Relaxed surfaces of AuPt7Ni24BGe30Si (P1)

Miller indices refer to the conventional cell with roughly a = 10.8 Å, b = 7.0 Å, c = 11.9 Å, alpha = 90.1°, beta = 89.8°, gamma = 90.1°. A slab's termination, or an adsorbate's site, needn't be the most stable one. Unless it was free, the lattice is the bulk crystal's, which may come from another functional.

A (01-1) slab with NH3 added as an adsorbate (Au2B2Ge60H3NNi48Pt14Si2), relaxed in r2SCAN with the first 64 atoms held:
132
Lattice="10.8237 0 0 0.0332 13.7357 0 0 0 25.4141" pbc="T T F"
Ge 6.162 5.817 5.935
Ge 1.775 2.262 5.951
Ge 6.897 2.261 6.001
Ge 0.987 5.848 5.972
Ge 1.795 9.188 5.975
Ge 6.926 9.155 6.005
Ge 1.023 12.719 6.012
Ge 6.146 12.66 5.952
Ni 2.654 4.369 6.838
Ni 0.045 0.938 6.926
Pt 7.944 4.387 6.878
Ni 0.052 7.807 6.921
Pt 7.977 11.276 6.891
Ni 5.28 0.886 7.009
Pt 0.011 3.721 6.994
Ni 5.306 7.806 6.983
Pt 0.029 10.623 7.01
Ni 2.703 11.312 6.975
Ni 7.851 0.244 7.109
Ni 7.872 7.126 7.133
Ni 2.623 0.252 7.223
Ni 5.348 3.699 7.193
Ni 2.594 7.171 7.151
Ni 5.349 10.638 7.207
Ge 9.005 2.184 7.693
Ge 9.036 9.086 7.697
Ge 9.724 5.844 7.841
Ge 3.631 2.315 7.877
Ge 4.272 5.726 7.86
Ge 3.648 9.209 7.876
Si 4.345 12.619 7.881
Ge 9.741 12.743 7.932
Ge 1.724 4.052 8.907
Ge 1.026 0.405 8.972
Ge 6.342 0.445 8.982
Ge 6.911 3.939 9.043
Ge 1.058 7.314 8.954
Ge 6.326 7.31 8.965
Ge 1.639 10.926 8.973
Ge 6.919 10.881 9.04
Ni 5.278 2.469 9.749
Ni 5.271 9.363 9.732
Pt 10.791 9.42 9.747
Ni 2.754 12.795 9.714
Au 10.811 2.548 9.78
Ni 8.008 5.916 9.773
Ni 2.692 5.961 9.823
Ni 8.081 12.846 9.85
Ni 2.643 1.925 10.108
Ni 5.304 5.371 10.094
Ni 10.808 5.362 10.083
Ni 2.649 8.785 10.102
Pt 7.976 8.806 10.121
Ni 5.318 12.248 10.062
Pt 8.114 1.809 10.172
Ni 10.631 12.54 10.308
Ge 9.749 7.286 10.877
Ge 4.305 7.381 10.942
Ge 3.691 10.796 10.926
B 9.409 0.324 11.029
Ge 4.273 0.498 10.953
Ge 3.694 3.908 10.973
Ge 9.033 4.054 11.011
Ge 9.073 10.928 11.004
Ge 6.206 2.237 11.947
Ge 1.637 5.566 11.934
Ge 6.89 5.573 11.931
Ge 6.89 12.402 11.94
Ge 1.724 12.498 11.888
Ge 1.086 2.264 12.027
Ge 1.06 9.141 11.967
Ge 6.216 9.101 11.963
Pt 10.693 0.184 12.741
Ni 2.67 7.612 12.728
Pt 7.941 0.722 12.799
Ni 10.789 11.074 12.795
Ni 2.702 0.83 12.879
Ni 5.261 4.183 12.887
Ni 10.787 4.193 12.876
Pt 7.968 7.643 12.875
Ni 5.254 11.066 12.851
Ni 5.291 0.267 13.142
Ni 2.654 3.639 13.147
Ni 7.909 3.616 13.061
Ni 5.315 7.084 13.107
Pt 10.824 7.095 13.11
Ni 7.936 10.488 13.084
Ni 2.609 10.57 13.08
Ge 9.05 5.525 13.841
Si 4.27 2.229 13.878
Ge 9.661 2.258 13.853
Ge 3.667 5.671 13.887
Ge 4.174 9.055 13.903
Ge 9.127 12.385 13.926
Ge 3.689 12.546 13.887
Ge 9.683 9.2 13.972
Ge 1.553 0.484 15.028
Ge 6.337 3.759 15.047
Ge 6.317 10.634 15.022
Ge 0.974 10.662 15.048
Ge 6.989 0.444 15.14
Ge 0.922 3.767 15.104
Ge 1.685 7.346 15.075
Ge 6.994 7.272 15.192
Ni 2.738 2.436 15.595
Ni 5.243 5.821 15.664
Ni 5.248 12.716 15.683
Ni 5.226 1.755 15.847
Ni 8.163 2.438 15.785
Ni 2.724 9.327 15.779
Ni 8.098 9.286 15.777
Ni 10.586 1.867 15.931
Ni 2.679 5.177 15.914
Ni 5.24 8.631 15.912
Ni 2.68 12.071 15.903
Pt 10.724 12.765 15.912
Ni 10.7 8.65 15.972
Pt 8.144 5.084 16.072
Au 10.799 5.88 16.146
Pt 8.011 12.034 16.098
B 9.624 3.618 16.626
Ge 3.582 0.36 16.754
Ge 4.329 3.77 16.791
Ge 3.642 7.182 16.837
Ge 4.356 10.695 16.817
Ge 8.937 0.488 17.034
Ge 9.795 10.55 17.038
Ge 8.896 7.389 17.095
N 9.977 3.589 18.209
H 0.161 3.566 18.368
H 9.567 2.75 18.629
H 9.601 4.415 18.675

A (01-1) slab with NH3 added as an adsorbate (Au2B2Ge60H3NNi48Pt14Si2), relaxed in r2SCAN with the first 64 atoms held:
132
Lattice="10.8237 0 0 0.0332 13.7357 0 0 0 25.4141" pbc="T T F"
Ge 6.162 5.817 5.935
Ge 1.775 2.262 5.951
Ge 6.897 2.261 6.001
Ge 0.987 5.848 5.972
Ge 1.795 9.188 5.975
Ge 6.926 9.155 6.005
Ge 1.023 12.719 6.012
Ge 6.146 12.66 5.952
Ni 2.654 4.369 6.838
Ni 0.045 0.938 6.926
Pt 7.944 4.387 6.878
Ni 0.052 7.807 6.921
Pt 7.977 11.276 6.891
Ni 5.28 0.886 7.009
Pt 0.011 3.721 6.994
Ni 5.306 7.806 6.983
Pt 0.029 10.623 7.01
Ni 2.703 11.312 6.975
Ni 7.851 0.244 7.109
Ni 7.872 7.126 7.133
Ni 2.623 0.252 7.223
Ni 5.348 3.699 7.193
Ni 2.594 7.171 7.151
Ni 5.349 10.638 7.207
Ge 9.005 2.184 7.693
Ge 9.036 9.086 7.697
Ge 9.724 5.844 7.841
Ge 3.631 2.315 7.877
Ge 4.272 5.726 7.86
Ge 3.648 9.209 7.876
Si 4.345 12.619 7.881
Ge 9.741 12.743 7.932
Ge 1.724 4.052 8.907
Ge 1.026 0.405 8.972
Ge 6.342 0.445 8.982
Ge 6.911 3.939 9.043
Ge 1.058 7.314 8.954
Ge 6.326 7.31 8.965
Ge 1.639 10.926 8.973
Ge 6.919 10.881 9.04
Ni 5.278 2.469 9.749
Ni 5.271 9.363 9.732
Pt 10.791 9.42 9.747
Ni 2.754 12.795 9.714
Au 10.811 2.548 9.78
Ni 8.008 5.916 9.773
Ni 2.692 5.961 9.823
Ni 8.081 12.846 9.85
Ni 2.643 1.925 10.108
Ni 5.304 5.371 10.094
Ni 10.808 5.362 10.083
Ni 2.649 8.785 10.102
Pt 7.976 8.806 10.121
Ni 5.318 12.248 10.062
Pt 8.114 1.809 10.172
Ni 10.631 12.54 10.308
Ge 9.749 7.286 10.877
Ge 4.305 7.381 10.942
Ge 3.691 10.796 10.926
B 9.409 0.324 11.029
Ge 4.273 0.498 10.953
Ge 3.694 3.908 10.973
Ge 9.033 4.054 11.011
Ge 9.073 10.928 11.004
Ge 6.229 2.233 11.942
Ge 1.628 5.561 11.935
Ge 6.9 5.572 11.93
Ge 6.899 12.403 11.946
Ge 1.731 12.501 11.888
Ge 1.08 2.255 12.025
Ge 1.06 9.134 11.967
Ge 6.208 9.107 11.962
Pt 10.709 0.179 12.744
Ni 2.665 7.6 12.73
Pt 7.965 0.727 12.808
Ni 10.792 11.07 12.793
Ni 2.695 0.841 12.922
Ni 5.27 4.185 12.86
Ni 10.768 4.18 12.868
Pt 7.961 7.651 12.871
Ni 5.245 11.072 12.851
Ni 5.294 0.25 13.127
Ni 2.663 3.631 13.118
Ni 7.945 3.6 13.078
Ni 5.306 7.081 13.106
Pt 10.822 7.095 13.117
Ni 7.93 10.49 13.085
Ni 2.603 10.568 13.076
Si 4.312 2.231 13.843
Ge 9.039 5.538 13.827
Ge 3.666 5.662 13.897
Ge 4.159 9.05 13.904
Ge 9.137 12.383 13.925
Ge 3.672 12.546 13.892
Ge 9.691 2.219 13.965
Ge 9.678 9.202 13.974
Ge 0.993 3.779 15.019
Ge 6.286 3.785 15.031
Ge 6.291 10.621 15.018
Ge 0.967 10.663 15.044
Ge 6.957 0.418 15.109
Ge 1.481 0.523 15.056
Ge 1.639 7.3 15.11
Ge 6.961 7.296 15.178
Ni 2.787 2.428 15.507
Ni 5.224 5.837 15.693
Ni 5.226 12.702 15.682
Ni 5.244 1.77 15.843
Ni 8.077 2.439 15.778
Ni 2.696 9.304 15.778
Ni 8.089 9.291 15.769
Ni 2.68 5.174 15.937
Ni 5.21 8.635 15.924
Ni 2.656 12.073 15.908
Pt 10.701 12.758 15.945
Ni 10.685 8.636 15.975
Pt 8.097 5.115 16.064
Pt 7.992 12.015 16.076
Ni 10.535 2.032 16.198
Au 10.779 5.796 16.247
B 9.532 3.685 16.306
Ge 3.573 0.379 16.715
Ge 4.322 3.757 16.822
Ge 4.321 10.692 16.813
Ge 3.618 7.186 16.85
Ge 8.847 0.471 17.026
Ge 9.777 10.538 17.041
Ge 8.875 7.401 17.092
N 0.573 2.16 18.057
H 1.202 2.959 18.088
H 1.131 1.331 18.242
H 10.724 2.259 18.81
